Relaxed point defects in Hf7TiO16 (P-1)

Each is one defect in a periodic cell, named by the atoms that it adds and removes. Nearby atoms may have rearranged, and its site needn't be the most stable one. Unless it was free, the lattice is the bulk crystal's, which may come from another functional.

Sc in place of one Hf atom (Hf27O64ScTi4, charge +1), loosely relaxed in r2SCAN:
96
Lattice="5.0514 -3.9134 -7.8987 -6.2215 -8.1871 0.0004 -5.5489 4.2761 -7.8934" pbc="T T T"
O -2.344 -2.565 -14.965
O -5.424 -6.667 -14.914
O -5.357 -3.921 -13.965
O -2.304 0.161 -13.959
Hf -6.494 -7.728 -13.568
Hf -3.291 -3.648 -13.592
O -1.381 -4.351 -12.997
O -4.558 -8.381 -12.909
Hf -6.138 -4.639 -12.238
Hf -3.164 -0.556 -12.171
O -4.044 -5.027 -11.987
O -0.995 -0.913 -11.93
O -2.846 -2.641 -11.776
O -5.993 -6.674 -11.723
Hf -3.762 -7.094 -11.566
Hf -0.693 -3.029 -11.559
O -2.662 -8.798 -10.993
O -4.842 -0.619 -11.007
O 0.4 -4.764 -10.924
O -5.59 -3.451 -10.698
O -2.434 0.785 -10.717
O -8.835 -4.446 -10.375
Hf -3.58 -4.029 -10.126
Hf -0.457 0.076 -10.143
O -2.588 -6.031 -9.979
O -7.923 -1.88 -9.963
O 0.459 -1.947 -10.001
O -4.767 2.208 -9.935
O -4.633 -7.84 -9.767
O -1.536 -3.719 -9.749
Hf -3.687 -9.89 -9.59
Ti -0.513 -5.82 -9.647
Hf -5.882 -1.686 -9.603
Ti -2.769 2.044 -9.419
O -1.715 -10.543 -9.065
O -7.095 -6.359 -9.104
O 1.287 -6.408 -9.007
O -3.944 -2.346 -9.042
O -4.598 -5.081 -8.752
O -1.503 -0.937 -8.739
Hf -3.467 -6.788 -8.169
Hf -8.737 -2.683 -8.152
Hf -0.395 -2.72 -8.182
Hf -5.708 1.422 -8.179
O -1.312 -7.18 -7.988
O -6.588 -3.047 -7.963
O 1.795 -3.049 -8.001
O -3.488 0.999 -7.994
O -3.203 -8.88 -7.807
O -8.544 -4.796 -7.769
O -0.124 -4.782 -7.819
O -5.385 -0.657 -7.807
Hf -1.041 -9.261 -7.647
Hf -6.322 -5.113 -7.621
Hf 2.074 -5.091 -7.635
Hf -3.24 -1.111 -7.609
O -5.237 -6.877 -7.094
O -2.098 -2.766 -7.028
O -7.969 -1.412 -6.778
O 0.39 -1.439 -6.78
O -4.941 2.69 -6.779
O -2.79 -5.547 -6.709
Hf -0.832 -6.143 -6.212
O -5.196 -4.101 -6.06
Ti -6.174 -2.043 -6.143
Ti 2.196 -1.971 -6.142
Hf -3.02 2.08 -6.144
O -2.09 0.005 -6.03
O -1.901 -9.975 -5.789
O -7.176 -5.868 -5.811
O 1.244 -5.872 -5.806
O -4.139 -1.818 -5.806
Hf -6.224 -7.927 -5.694
Hf -3.146 -3.822 -5.65
O -4.255 -8.611 -5.157
O -1.179 -4.467 -5.068
O -7.118 -3.068 -4.868
O 1.312 -3.069 -4.862
O -1.782 -7.299 -4.788
O -4.058 0.965 -4.784
Hf -6.028 -4.814 -4.23
Hf -2.941 -0.744 -4.22
O -0.721 -1.135 -4.086
O -3.887 -5.095 -4.038
O -5.76 -6.9 -3.912
Sc -3.553 -7.113 -3.847
O -2.626 -2.79 -3.843
Hf -0.418 -3.195 -3.707
O -5.326 -3.48 -2.777
O -2.181 0.532 -2.844
Hf -0.264 -0.12 -2.297
Hf -3.353 -4.166 -2.21
O -4.355 -7.846 -1.908
O -1.26 -3.883 -1.885
O -1.292 -1.161 -0.91
O -4.352 -5.247 -0.831

Sc in place of one Hf atom (Hf55O128ScTi8, charge -1), relaxed in r2SCAN:
192
Lattice="10.6003 -8.1895 -0.0053 11.2729 4.2737 -7.8992 1.1701 12.1004 7.8983" pbc="T T T"
O 17.223 -1.423 -6.785
O 11.863 2.697 -6.777
Ti 19.035 -2.031 -6.153
Hf 13.794 2.046 -6.209
O 9.446 4.082 -6.052
O 14.748 -0.004 -6.034
O 21.087 -1.809 -5.812
O 15.862 2.309 -5.808
Hf 16.827 0.253 -5.685
Hf 11.494 4.372 -5.655
O 18.769 -0.444 -5.093
O 13.452 3.724 -5.067
O 18.112 -3.075 -4.878
O 15.923 5.116 -4.867
O 12.763 0.957 -4.816
O 21.176 0.963 -4.808
Hf 13.893 -0.731 -4.213
Hf 8.611 3.376 -4.231
Hf 17.009 3.373 -4.225
Hf 11.703 7.457 -4.211
O 16.101 -1.123 -4.069
O 13.909 7.067 -4.06
O 10.76 3.002 -4.037
O 19.17 2.991 -4.016
O 8.918 1.276 -3.87
O 17.325 1.269 -3.881
O 14.19 -2.797 -3.847
O 11.999 5.394 -3.842
Hf 16.391 -3.185 -3.687
Hf 19.489 0.894 -3.674
Hf 14.198 4.998 -3.685
Hf 11.086 0.902 -3.642
O 6.921 3.304 -3.099
O 15.32 3.302 -3.095
O 12.185 -0.849 -3.037
O 9.983 7.347 -3.028
O 11.515 -3.477 -2.811
O 6.228 0.543 -2.84
O 14.646 0.549 -2.844
O 9.326 4.722 -2.82
O 17.733 4.71 -2.808
O 12.451 8.735 -2.834
Hf 13.445 -4.163 -2.219
Hf 8.193 -0.111 -2.241
Hf 16.596 -0.099 -2.241
Hf 11.263 3.997 -2.208
Hf 19.674 4.013 -2.218
Hf 14.408 8.086 -2.243
O 9.178 -2.132 -2.091
O 3.816 1.958 -2.085
O 12.233 1.975 -2.139
O 7.007 6.077 -2.095
O 15.417 6.08 -2.091
O 10.041 10.147 -2.089
O 15.54 -3.92 -1.881
O 10.237 0.13 -1.884
O 18.648 0.193 -1.859
O 13.349 4.283 -1.864
O 21.76 4.272 -1.876
O 16.455 8.379 -1.849
Ti 11.247 -1.85 -1.732
Hf 5.889 2.222 -1.69
Hf 14.269 2.212 -1.676
Ti 9.064 6.293 -1.749
Ti 17.467 6.298 -1.749
Hf 12.107 10.411 -1.688
O 13.077 -2.489 -1.139
O 7.816 1.568 -1.133
O 16.238 1.582 -1.137
O 10.872 5.696 -1.121
O 19.281 5.69 -1.121
O 14.043 9.766 -1.127
O 7.138 -1.176 -0.889
O 15.556 -1.176 -0.896
O 10.231 2.972 -0.855
O 13.367 7.021 -0.887
O 21.776 7.013 -0.896
O 12.445 -5.244 -0.843
O 18.671 2.946 -0.84
O 16.478 11.13 -0.842
Hf 8.299 -2.868 -0.285
Hf 2.963 1.207 -0.269
Sc 11.342 1.205 -0.272
Hf 6.111 5.325 -0.284
Hf 14.521 5.322 -0.285
Hf 9.183 9.391 -0.272
Hf 17.592 9.388 -0.273
Hf 12.334 13.512 -0.284
O 10.45 -3.267 -0.109
O 5.166 0.865 -0.064
O 13.631 0.864 -0.068
O 8.269 4.941 -0.107
O 16.686 4.936 -0.111
O 19.796 9.049 -0.07
O 11.391 9.055 -0.065
O 14.492 13.122 -0.109
O 8.544 -4.945 0.107
O 3.244 -0.867 0.066
O 11.666 -0.913 0.056
O 6.364 3.249 0.103
O 14.779 3.26 0.104
O 9.468 7.324 0.07
O 17.878 7.317 0.065
O 12.585 11.441 0.106
Hf 10.709 -5.329 0.279
Hf 5.45 -1.205 0.276
Hf 13.854 -1.195 0.268
Hf 8.537 2.847 0.277
Hf 16.927 2.854 0.281
Hf 11.669 6.981 0.274
Hf 20.084 6.978 0.267
Hf 14.742 11.048 0.283
O 6.56 -2.953 0.838
O 4.375 5.238 0.84
O 12.79 5.25 0.844
O 10.598 13.427 0.84
O 1.266 1.17 0.891
O 9.642 1.184 0.911
O 7.494 9.356 0.889
O 15.9 9.356 0.887
O 8.996 -1.588 1.126
O 3.761 2.495 1.121
O 12.201 2.506 1.125
O 6.81 6.608 1.13
O 15.228 6.609 1.122
O 9.985 10.683 1.117
Hf 10.94 -2.222 1.674
Ti 13.948 1.887 1.726
Hf 8.745 5.959 1.688
Hf 17.157 5.958 1.689
Ti 5.581 1.886 1.754
Ti 11.795 10.077 1.756
O 6.581 -0.2 1.856
O 1.283 3.912 1.872
O 9.69 3.918 1.879
O 4.4 7.977 1.866
O 12.807 7.995 1.855
O 7.508 12.105 1.873
O 13.004 -1.965 2.096
O 7.598 2.116 2.112
O 16.045 2.103 2.085
O 10.813 6.23 2.088
O 19.23 6.225 2.085
O 13.851 10.292 2.085
Hf 8.634 0.102 2.232
Hf 3.37 4.173 2.215
Hf 11.786 4.159 2.209
Hf 6.439 8.287 2.24
Hf 14.854 8.281 2.239
Hf 9.595 12.355 2.218
O 10.585 -0.557 2.837
O 5.303 3.473 2.816
O 13.722 3.482 2.818
O 8.398 7.639 2.836
O 16.818 7.639 2.828
O 11.531 11.659 2.808
O 13.059 0.834 3.031
O 10.868 9.028 3.028
O 7.712 4.885 3.105
O 16.127 4.881 3.095
Hf 8.837 3.178 3.68
Hf 3.556 7.29 3.667
Hf 11.971 7.296 3.674
Hf 6.65 11.367 3.681
O 11.044 2.79 3.836
O 8.859 10.977 3.831
O 5.718 6.911 3.884
O 14.133 6.906 3.865
O 3.866 5.19 4.031
O 12.271 5.193 4.03
O 9.129 1.116 4.064
O 6.944 9.305 4.068
Hf 11.338 0.724 4.201
Hf 6.023 4.809 4.234
Hf 14.433 4.808 4.228
Hf 9.149 8.914 4.215
O 1.865 7.219 4.807
O 10.271 7.21 4.797
O 7.116 3.07 4.874
O 4.932 11.257 4.874
O 9.585 4.451 5.066
O 4.273 8.625 5.093
Hf 11.55 3.812 5.65
Hf 6.212 7.933 5.687
O 7.174 5.867 5.81
O 1.953 9.993 5.809
O 13.596 4.102 6.045
O 8.292 8.175 6.028
Ti 4.008 10.215 6.148
Hf 9.245 6.133 6.205
O 11.177 5.486 6.77
O 5.816 9.604 6.785

Sc in place of one Hf atom (Hf55O128ScTi8, atomic moments summing to 0.8 μB), relaxed in r2SCAN:
192
Lattice="10.6003 -8.1895 -0.0053 11.2729 4.2737 -7.8992 1.1701 12.1004 7.8983" pbc="T T T"
O 17.224 -1.422 -6.784
O 11.866 2.698 -6.778
Ti 19.038 -2.029 -6.155
Hf 13.796 2.046 -6.209
O 9.447 4.087 -6.055
O 14.751 -0.004 -6.035
O 21.09 -1.807 -5.811
O 15.865 2.311 -5.808
Hf 16.831 0.253 -5.687
Hf 11.496 4.372 -5.659
O 18.774 -0.443 -5.093
O 13.453 3.725 -5.067
O 18.116 -3.073 -4.875
O 15.925 5.118 -4.869
O 12.766 0.958 -4.815
O 21.179 0.969 -4.807
Hf 13.897 -0.733 -4.216
Hf 8.613 3.374 -4.242
Hf 17.013 3.374 -4.225
Hf 11.705 7.457 -4.214
O 16.104 -1.123 -4.068
O 13.91 7.068 -4.063
O 10.759 3.001 -4.04
O 19.176 2.994 -4.02
O 8.917 1.275 -3.874
O 17.329 1.272 -3.88
O 14.195 -2.8 -3.847
O 11.999 5.392 -3.839
Hf 16.394 -3.183 -3.69
Hf 11.088 0.901 -3.651
Hf 19.491 0.896 -3.672
Hf 14.202 4.999 -3.687
O 6.922 3.296 -3.101
O 15.323 3.303 -3.097
O 12.187 -0.846 -3.039
O 9.984 7.338 -3.025
O 11.518 -3.472 -2.811
O 6.223 0.543 -2.831
O 14.646 0.547 -2.843
O 9.323 4.714 -2.811
O 17.736 4.711 -2.811
O 12.451 8.732 -2.833
Hf 8.201 -0.11 -2.253
Hf 13.449 -4.164 -2.219
Hf 16.599 -0.096 -2.244
Hf 11.273 3.999 -2.221
Hf 19.677 4.015 -2.218
Hf 14.41 8.087 -2.242
O 9.182 -2.126 -2.094
O 3.818 1.958 -2.085
O 12.23 1.977 -2.14
O 7.011 6.075 -2.097
O 15.42 6.08 -2.094
O 10.042 10.145 -2.089
O 15.545 -3.919 -1.88
O 10.238 0.137 -1.887
O 18.651 0.187 -1.857
O 13.353 4.283 -1.864
O 21.762 4.271 -1.875
Ti 17.47 6.298 -1.754
O 16.456 8.379 -1.849
Ti 11.25 -1.855 -1.739
Hf 5.883 2.225 -1.683
Hf 14.27 2.213 -1.687
Ti 9.052 6.298 -1.742
Hf 12.109 10.412 -1.689
O 13.08 -2.49 -1.14
O 7.832 1.579 -1.14
O 16.236 1.583 -1.139
O 10.882 5.691 -1.121
O 19.282 5.691 -1.122
O 14.045 9.766 -1.128
O 7.144 -1.161 -0.886
O 15.56 -1.174 -0.898
O 13.369 7.017 -0.883
O 21.776 7.013 -0.897
O 12.448 -5.244 -0.844
O 18.672 2.944 -0.843
O 10.236 2.979 -0.847
O 16.479 11.134 -0.842
Hf 8.299 -2.869 -0.287
Hf 2.964 1.209 -0.266
Sc 11.343 1.192 -0.283
Hf 6.111 5.326 -0.283
Hf 14.529 5.32 -0.293
Hf 9.185 9.392 -0.272
Hf 17.594 9.388 -0.275
Hf 12.335 13.513 -0.284
O 10.451 -3.261 -0.112
O 5.172 0.87 -0.064
O 13.63 0.873 -0.064
O 8.273 4.945 -0.107
O 16.685 4.933 -0.117
O 11.391 9.056 -0.064
O 19.796 9.051 -0.072
O 14.496 13.123 -0.112
O 8.547 -4.942 0.106
O 3.249 -0.865 0.065
O 11.671 -0.911 0.053
O 6.368 3.251 0.106
O 14.772 3.253 0.106
O 9.472 7.319 0.065
O 17.875 7.315 0.062
O 12.588 11.441 0.106
Hf 10.712 -5.327 0.279
Hf 5.45 -1.2 0.28
Hf 13.856 -1.195 0.261
Hf 8.532 2.859 0.287
Hf 16.932 2.856 0.273
Hf 11.673 6.988 0.277
Hf 20.085 6.981 0.263
Hf 14.744 11.048 0.285
O 6.563 -2.948 0.836
O 4.377 5.245 0.841
O 12.788 5.233 0.839
O 10.6 13.429 0.838
O 1.27 1.173 0.893
O 9.642 1.18 0.899
O 15.901 9.35 0.885
O 7.491 9.357 0.887
O 8.998 -1.579 1.124
O 3.765 2.5 1.119
O 12.186 2.497 1.134
O 6.811 6.609 1.129
O 15.222 6.598 1.128
O 9.986 10.683 1.115
Hf 10.947 -2.22 1.67
Ti 13.981 1.875 1.709
Hf 8.746 5.961 1.692
Hf 17.163 5.958 1.68
Ti 5.581 1.891 1.758
Ti 11.797 10.08 1.754
O 6.584 -0.199 1.855
O 1.286 3.918 1.87
O 9.689 3.915 1.877
O 4.396 7.995 1.862
O 12.81 7.99 1.854
O 7.505 12.107 1.87
O 13.01 -1.957 2.093
O 7.605 2.116 2.111
O 16.044 2.108 2.083
O 10.818 6.226 2.088
O 19.23 6.225 2.081
O 13.851 10.29 2.087
Hf 8.628 0.103 2.239
Hf 3.371 4.174 2.216
Hf 11.778 4.162 2.223
Hf 6.443 8.287 2.238
Hf 14.854 8.281 2.239
Hf 9.595 12.356 2.212
O 10.594 -0.544 2.826
O 5.306 3.477 2.815
O 13.729 3.487 2.804
O 8.4 7.64 2.833
O 16.824 7.634 2.827
O 11.531 11.661 2.806
O 13.061 0.853 3.027
O 10.874 9.03 3.028
O 7.713 4.884 3.102
O 16.129 4.885 3.097
Hf 8.836 3.181 3.687
Hf 3.556 7.287 3.666
Hf 11.972 7.297 3.675
Hf 6.652 11.367 3.679
O 11.048 2.794 3.835
O 8.857 10.981 3.829
O 5.716 6.914 3.878
O 14.134 6.907 3.866
O 3.868 5.191 4.031
O 12.275 5.191 4.03
O 9.134 1.119 4.064
O 6.944 9.307 4.064
Hf 11.337 0.731 4.209
Hf 6.026 4.812 4.237
Hf 14.435 4.813 4.232
Hf 9.153 8.915 4.211
O 1.865 7.222 4.801
O 10.274 7.213 4.796
O 7.12 3.071 4.873
O 4.929 11.255 4.867
O 9.589 4.455 5.065
O 4.268 8.632 5.09
Hf 11.55 3.815 5.656
Hf 6.214 7.934 5.684
O 7.176 5.872 5.809
O 1.955 9.994 5.808
O 13.6 4.101 6.045
O 8.294 8.181 6.026
Hf 9.246 6.135 6.205
Ti 4.005 10.218 6.153
O 11.179 5.488 6.771
O 5.822 9.613 6.778

Y in place of one Ti atom (Hf28O64Ti3Y, charge +1), loosely relaxed in r2SCAN:
96
Lattice="5.0514 -3.9134 -7.8987 -6.2215 -8.1871 0.0004 -5.5489 4.2761 -7.8934" pbc="T T T"
O -5.46 -6.672 -14.938
O -2.399 -2.56 -14.934
O -2.357 0.187 -13.951
O -5.437 -3.934 -13.913
Hf -6.513 -7.743 -13.587
Hf -3.366 -3.66 -13.579
O -1.423 -4.358 -13.018
O -4.552 -8.402 -12.942
Hf -3.179 -0.565 -12.159
Hf -6.162 -4.693 -12.098
O -4.068 -5.04 -11.954
O -0.935 -1.009 -12.032
O -5.946 -6.748 -11.773
O -2.842 -2.644 -11.781
Hf -3.775 -7.112 -11.591
Hf -0.69 -3.065 -11.601
O -2.667 -8.797 -10.997
O -4.847 -0.537 -10.973
O 0.395 -4.771 -10.929
O -2.304 0.699 -10.891
O -5.451 -3.263 -10.834
Hf -0.457 -0.021 -10.259
Hf -3.564 -3.973 -10.129
O -2.583 -6.02 -9.979
O -7.049 -5.048 -10.039
O -7.971 -1.98 -10.032
O 0.454 -1.971 -10.019
O -4.63 -7.857 -9.777
O -1.527 -3.709 -9.748
Hf -3.696 -9.873 -9.571
Y -9.141 -5.865 -9.61
Ti -0.555 -5.783 -9.64
Hf -5.888 -1.664 -9.619
O -6.895 -6.311 -9.235
O -1.766 -10.522 -9.03
O 1.247 -6.397 -8.994
O -3.935 -2.287 -9.042
O -4.565 -5.016 -8.739
O -1.468 -0.875 -8.729
Hf -3.489 -6.781 -8.183
Hf -8.802 -2.697 -8.175
Hf -0.399 -2.691 -8.171
Hf -5.776 1.41 -8.152
O -1.333 -7.172 -7.973
O -6.584 -2.981 -7.982
O 1.764 -3.031 -7.975
O -3.561 0.995 -7.961
O -3.226 -8.859 -7.763
O -0.167 -4.771 -7.797
O -5.44 -0.656 -7.789
O -8.469 -4.733 -7.711
Hf -1.076 -9.25 -7.605
Hf 2.024 -5.085 -7.611
Hf -6.29 -5.026 -7.621
Hf -3.256 -1.041 -7.613
O -5.265 -6.867 -7.119
O -2.095 -2.742 -7.024
O -8.032 -1.408 -6.798
O 0.41 -1.41 -6.761
O -4.95 2.719 -6.834
O -2.825 -5.574 -6.678
Hf -0.875 -6.183 -6.165
Ti -6.192 -2.005 -6.189
Hf -3.018 2.068 -6.188
O -5.197 -4.077 -6.076
Ti 2.193 -2.017 -6.117
O -2.074 0.019 -6.041
O -1.933 -9.992 -5.755
O -7.164 -5.863 -5.816
O 1.184 -5.892 -5.802
O -4.143 -1.795 -5.825
Hf -6.236 -7.917 -5.693
Hf -3.14 -3.803 -5.678
O -4.265 -8.634 -5.001
O -1.23 -4.511 -5.039
O -7.138 -3.061 -4.9
O 1.252 -3.064 -4.871
O -4.062 0.945 -4.823
O -1.889 -7.357 -4.687
Hf -6.071 -4.772 -4.245
Hf -2.943 -0.728 -4.23
O -0.764 -1.098 -4.1
O -3.918 -5.123 -4.039
O -5.762 -6.866 -3.898
O -2.659 -2.791 -3.851
Hf -3.639 -7.103 -3.716
Hf -0.483 -3.176 -3.694
O -5.345 -3.451 -2.802
O -2.201 0.561 -2.845
Hf -0.296 -0.098 -2.258
Hf -3.417 -4.125 -2.192
O 0.498 -2.116 -2.104
O -4.343 -8.007 -2.005
O -1.351 -3.948 -1.867
O -4.396 -5.253 -0.857
O -1.353 -1.12 -0.858

Y in place of one Ti atom (Hf56O128Ti7Y, charge -1), relaxed in r2SCAN:
192
Lattice="10.6003 -8.1895 -0.0053 11.2729 4.2737 -7.8992 1.1701 12.1004 7.8983" pbc="T T T"
O 17.23 -1.42 -6.792
O 11.877 2.701 -6.797
Hf 13.8 2.048 -6.221
Ti 19.032 -2.041 -6.141
O 9.441 4.074 -6.055
O 14.747 0.005 -6.048
O 21.084 -1.815 -5.819
O 15.869 2.313 -5.822
Hf 16.829 0.253 -5.69
Hf 11.492 4.361 -5.65
O 18.762 -0.455 -5.086
O 13.469 3.722 -5.079
O 18.105 -3.075 -4.866
O 21.175 1.006 -4.873
O 15.93 5.115 -4.878
O 12.773 0.949 -4.823
Hf 8.619 3.337 -4.251
Hf 13.896 -0.735 -4.231
Hf 17.021 3.368 -4.241
Hf 11.701 7.474 -4.227
O 16.075 -1.112 -4.097
O 10.834 2.921 -4.105
O 13.929 7.065 -4.065
O 19.182 3.009 -4.036
O 8.911 1.255 -3.88
O 17.319 1.277 -3.894
O 14.183 -2.8 -3.836
O 12.017 5.388 -3.847
Hf 16.368 -3.188 -3.683
Hf 11.083 0.882 -3.687
Hf 19.514 0.899 -3.692
Hf 14.207 5.001 -3.695
O 6.905 3.302 -3.101
O 15.336 3.294 -3.112
O 10.075 7.494 -3.108
O 12.182 -0.853 -3.034
O 9.418 4.552 -2.913
O 12.496 8.772 -2.874
O 11.508 -3.472 -2.818
O 6.23 0.542 -2.842
O 14.627 0.55 -2.842
O 17.735 4.705 -2.814
Hf 13.437 -4.178 -2.215
Hf 8.189 -0.101 -2.245
Hf 16.561 -0.096 -2.249
Hf 11.279 3.993 -2.224
Hf 19.674 4.013 -2.217
Hf 14.412 8.09 -2.241
O 9.193 -2.107 -2.102
O 3.805 1.937 -2.093
O 12.229 1.959 -2.09
O 6.778 6.056 -2.097
O 15.429 6.076 -2.1
O 10.038 10.167 -2.087
O 15.498 -3.953 -1.865
O 10.237 0.19 -1.86
O 18.602 0.249 -1.858
O 13.385 4.26 -1.879
O 21.761 4.274 -1.876
O 16.459 8.382 -1.853
Ti 11.247 -1.885 -1.759
Ti 17.464 6.294 -1.757
Hf 5.874 2.22 -1.698
Hf 14.297 2.235 -1.689
Y 8.962 6.291 -1.705
Hf 12.111 10.408 -1.692
O 13.047 -2.502 -1.111
O 7.81 1.57 -1.123
O 16.219 1.584 -1.125
O 11.022 5.62 -1.056
O 19.28 5.69 -1.126
O 14.052 9.772 -1.129
O 12.434 -5.256 -0.853
O 7.135 -1.18 -0.908
O 13.39 7.029 -0.88
O 21.771 7.006 -0.899
O 15.512 -1.13 -0.846
O 10.245 2.935 -0.835
O 18.669 2.961 -0.827
O 16.481 11.13 -0.848
Hf 8.302 -2.861 -0.29
Hf 2.953 1.196 -0.268
Hf 11.364 1.219 -0.275
Hf 6.039 5.314 -0.253
Hf 14.525 5.325 -0.285
Hf 9.186 9.397 -0.265
Hf 17.594 9.389 -0.275
Hf 12.333 13.508 -0.287
O 10.456 -3.25 -0.127
O 5.154 0.856 -0.068
O 13.566 0.879 -0.061
O 16.679 4.929 -0.112
O 19.796 9.048 -0.07
O 11.421 9.061 -0.087
O 14.494 13.118 -0.122
O 8.195 4.895 -0.015
O 8.553 -4.933 0.104
O 3.245 -0.875 0.059
O 11.652 -0.856 0.052
O 6.325 3.226 0.108
O 14.772 3.253 0.116
O 17.875 7.317 0.057
O 12.587 11.439 0.111
O 9.52 7.385 0.236
Hf 10.705 -5.328 0.284
Hf 5.451 -1.208 0.265
Hf 13.836 -1.188 0.28
Hf 8.509 2.845 0.296
Hf 16.932 2.857 0.284
Hf 11.688 6.962 0.288
Hf 20.08 6.974 0.262
Hf 14.746 11.05 0.277
O 6.578 -2.944 0.845
O 10.602 13.423 0.843
O 1.265 1.168 0.893
O 9.68 1.174 0.899
O 4.34 5.243 0.856
O 12.848 5.263 0.912
O 7.492 9.363 0.905
O 15.908 9.362 0.895
O 9.004 -1.551 1.091
O 3.754 2.492 1.119
O 12.172 2.508 1.113
O 6.808 6.622 1.119
O 15.239 6.621 1.108
O 9.992 10.674 1.113
Hf 10.938 -2.21 1.663
Ti 5.568 1.886 1.74
Hf 8.749 5.965 1.727
Hf 17.153 5.954 1.684
Ti 11.805 10.055 1.736
O 6.586 -0.194 1.84
Ti 13.982 1.887 1.751
O 1.29 3.921 1.843
O 9.695 3.907 1.886
O 4.387 7.999 1.861
O 12.808 8.006 1.863
O 7.499 12.09 1.876
O 12.992 -1.951 2.103
O 7.621 2.104 2.097
O 16.032 2.103 2.091
O 10.833 6.193 2.128
O 19.217 6.199 2.058
O 13.855 10.293 2.086
Hf 8.63 0.097 2.24
Hf 3.35 4.158 2.231
Hf 11.784 4.17 2.227
Hf 6.436 8.284 2.243
Hf 14.86 8.28 2.236
Hf 9.588 12.342 2.205
O 10.59 -0.539 2.826
O 5.307 3.476 2.803
O 13.714 3.455 2.829
O 16.803 7.621 2.829
O 11.529 11.644 2.802
O 8.373 7.619 2.882
O 13.054 0.841 3.022
O 10.862 9.016 3.017
O 7.71 4.878 3.116
O 16.115 4.871 3.087
Hf 8.842 3.181 3.691
Hf 3.552 7.29 3.671
Hf 11.966 7.281 3.668
Hf 6.647 11.366 3.687
O 11.049 2.794 3.84
O 8.857 10.976 3.829
O 5.713 6.91 3.873
O 14.125 6.905 3.868
O 3.87 5.193 4.023
O 12.282 5.183 4.048
O 9.134 1.122 4.064
O 6.939 9.311 4.069
Hf 11.337 0.73 4.209
Hf 6.018 4.807 4.233
Hf 14.434 4.802 4.236
Hf 9.151 8.917 4.215
O 1.87 7.235 4.809
O 10.282 7.219 4.81
O 7.113 3.064 4.868
O 4.931 11.253 4.877
O 9.588 4.459 5.067
O 4.275 8.628 5.086
Hf 11.55 3.81 5.661
Hf 6.215 7.93 5.679
O 7.178 5.872 5.807
O 1.954 9.991 5.806
O 8.298 8.185 6.028
O 13.595 4.091 6.051
Hf 9.246 6.138 6.213
Ti 4.002 10.21 6.15
O 11.175 5.484 6.777
O 5.817 9.595 6.784

V in place of one Hf atom (Hf27O64Ti4V, charge -1, atomic moments summing to 1.9 μB), loosely relaxed in r2SCAN:
96
Lattice="5.0514 -3.9134 -7.8987 -6.2215 -8.1871 0.0004 -5.5489 4.2761 -7.8934" pbc="T T T"
O -2.344 -2.591 -14.955
O -5.454 -6.661 -14.907
O -5.45 -3.911 -13.905
O -2.311 0.14 -13.944
Hf -6.498 -7.726 -13.554
Hf -3.359 -3.658 -13.578
O -4.537 -8.377 -12.954
O -1.416 -4.35 -12.983
Hf -6.333 -4.621 -12.104
Hf -3.162 -0.525 -12.132
O -4.083 -5.03 -11.956
O -0.999 -0.916 -11.916
O -2.856 -2.634 -11.772
O -6.001 -6.699 -11.736
Hf -3.783 -7.094 -11.582
Hf -0.696 -3.016 -11.561
O -2.657 -8.797 -10.99
O -8.058 -4.74 -10.952
O -4.855 -0.612 -10.998
O 0.401 -4.756 -10.924
O -5.546 -3.368 -10.723
O -2.447 0.803 -10.712
Hf -3.583 -4.013 -10.139
Hf -0.516 0.12 -10.112
O -2.577 -6.02 -9.985
O -7.952 -1.932 -9.974
O 0.455 -1.949 -9.991
O -4.761 2.165 -9.989
O -4.644 -7.825 -9.774
Ti -8.949 -5.752 -9.658
O -1.538 -3.704 -9.748
Hf -3.695 -9.886 -9.587
Ti -0.496 -5.816 -9.639
Hf -5.895 -1.685 -9.588
O -1.761 -10.528 -9.02
O -7.122 -6.375 -9.04
O 1.296 -6.417 -9.026
O -3.95 -2.334 -9.022
O -4.626 -5.08 -8.784
O -1.511 -0.957 -8.731
Hf -3.466 -6.774 -8.184
Hf -8.814 -2.709 -8.198
Hf -0.395 -2.711 -8.168
Hf -5.665 1.415 -8.179
O -1.315 -7.174 -7.997
O 1.793 -3.056 -7.987
O -6.609 -3.049 -7.965
O -3.503 1.019 -7.995
O -3.223 -8.851 -7.794
O -8.523 -4.782 -7.815
O -0.117 -4.787 -7.836
O -5.413 -0.661 -7.791
Hf -1.061 -9.246 -7.615
Hf -6.319 -5.117 -7.624
Hf 2.091 -5.116 -7.631
Hf -3.25 -1.056 -7.609
O -5.21 -6.861 -7.07
O -2.086 -2.739 -6.998
O -2.765 -5.48 -6.788
O -8.014 -1.423 -6.773
O 0.404 -1.405 -6.778
O -4.955 2.692 -6.766
Hf -0.86 -6.153 -6.183
Hf -3.023 2.045 -6.205
Ti -6.21 -2.029 -6.145
Ti 2.202 -1.955 -6.116
O -5.191 -4.105 -6.05
O -2.07 0.006 -6.016
O -1.953 -9.997 -5.812
O -7.168 -5.879 -5.799
O 1.227 -5.883 -5.814
O -4.146 -1.805 -5.804
Hf -6.189 -7.914 -5.658
Hf -3.148 -3.827 -5.644
O -4.261 -8.617 -5.087
O -1.179 -4.458 -5.065
O -7.112 -3.072 -4.863
O 1.291 -3.077 -4.87
O -1.9 -7.214 -4.788
O -4.057 0.966 -4.797
Hf -5.999 -4.837 -4.222
Hf -2.922 -0.733 -4.209
O -0.714 -1.123 -4.064
O -3.869 -5.175 -4.042
O -5.704 -6.922 -3.849
O -2.632 -2.79 -3.834
Hf -0.427 -3.183 -3.692
V -3.524 -7.32 -3.636
O -5.311 -3.487 -2.799
O -2.171 0.55 -2.844
Hf -0.181 -0.089 -2.258
Hf -3.365 -4.214 -2.241
O -1.278 -3.913 -1.878
O -4.377 -8.009 -1.836
O -1.26 -1.168 -0.898
O -4.377 -5.233 -0.826
